Relaxed point defects in Co5Pt4 (I4/mmm)

Each is one defect in a periodic cell, named by the atoms that it adds and removes. Nearby atoms may have rearranged, and its site needn't be the most stable one. Unless it was free, the lattice is the bulk crystal's, which may come from another functional.

One Pt vacancy (Co40Pt31, net moment 91.9 μB), relaxed in r2SCAN:
71
Lattice="-7.8597 0 7.5874 0 7.8597 7.5874 -15.7194 15.7194 15.1748" pbc="T T T"
Co -1.228 1.242 1.898
Co -2.718 2.688 3.814
Co -3.937 3.939 5.625
Co -5.233 2.646 7.587
Co -5.145 5.135 7.587
Co -2.703 5.159 7.587
Pt -5.34 7.86 7.587
Pt -2.456 7.86 7.587
Pt -9.285 3.938 9.485
Pt -6.453 3.929 9.482
Pt -3.925 6.452 9.478
Co -9.086 6.627 9.485
Co -6.619 6.627 9.483
Co -9.086 9.092 9.485
Co -6.619 9.092 9.483
Pt -3.925 9.267 9.478
Co -7.856 7.86 11.289
Co -10.577 5.172 11.361
Pt -7.859 5.351 11.396
Pt -10.378 7.86 11.369
Pt -5.34 7.86 11.409
Pt -7.859 10.368 11.396
Co -10.577 10.548 11.361
Co -5.173 10.55 11.377
Co -11.797 11.781 13.213
Pt -11.785 6.452 13.284
Co -9.088 6.618 13.277
Co -9.088 9.101 13.277
Co -6.569 9.091 13.338
Pt -11.785 9.267 13.284
Pt -9.285 11.798 13.277
Pt -6.453 11.789 13.28
Pt -7.877 10.364 15.175
Co -13.004 10.584 15.175
Co -10.563 10.56 15.175
Co -10.568 13.043 15.175
Co -13.093 13.073 15.175
Pt -7.864 13.205 15.175
Co -15.588 15.719 15.175
Pt -10.386 15.719 15.175
Co -7.866 15.719 15.175
Pt -11.834 14.332 17.016
Co -14.429 14.488 17.012
Co -14.429 16.951 17.012
Pt -11.834 17.107 17.016
Pt -17.145 11.781 17.073
Pt -14.313 11.79 17.07
Co -11.797 11.781 17.137
Co -16.948 14.478 17.073
Pt -13.2 15.719 18.94
Co -18.437 13.031 18.989
Co -13.033 13.029 18.973
Pt -15.718 13.211 18.954
Pt -18.238 15.719 18.981
Pt -15.718 18.228 18.954
Co -13.033 18.41 18.973
Co -15.715 15.719 19.061
Pt -19.694 14.332 20.921
Co -16.946 14.487 20.864
Co -14.479 14.487 20.866
Co -16.946 16.952 20.864
Co -14.479 16.952 20.866
Pt -19.694 17.107 20.921
Pt -17.145 19.641 20.864
Pt -14.313 19.65 20.867
Pt -15.724 18.234 22.762
Co -18.428 18.395 22.762
Pt -15.737 21.075 22.762
Co -19.656 19.658 24.724
Co -20.892 20.889 26.551
Co -22.289 22.348 28.513
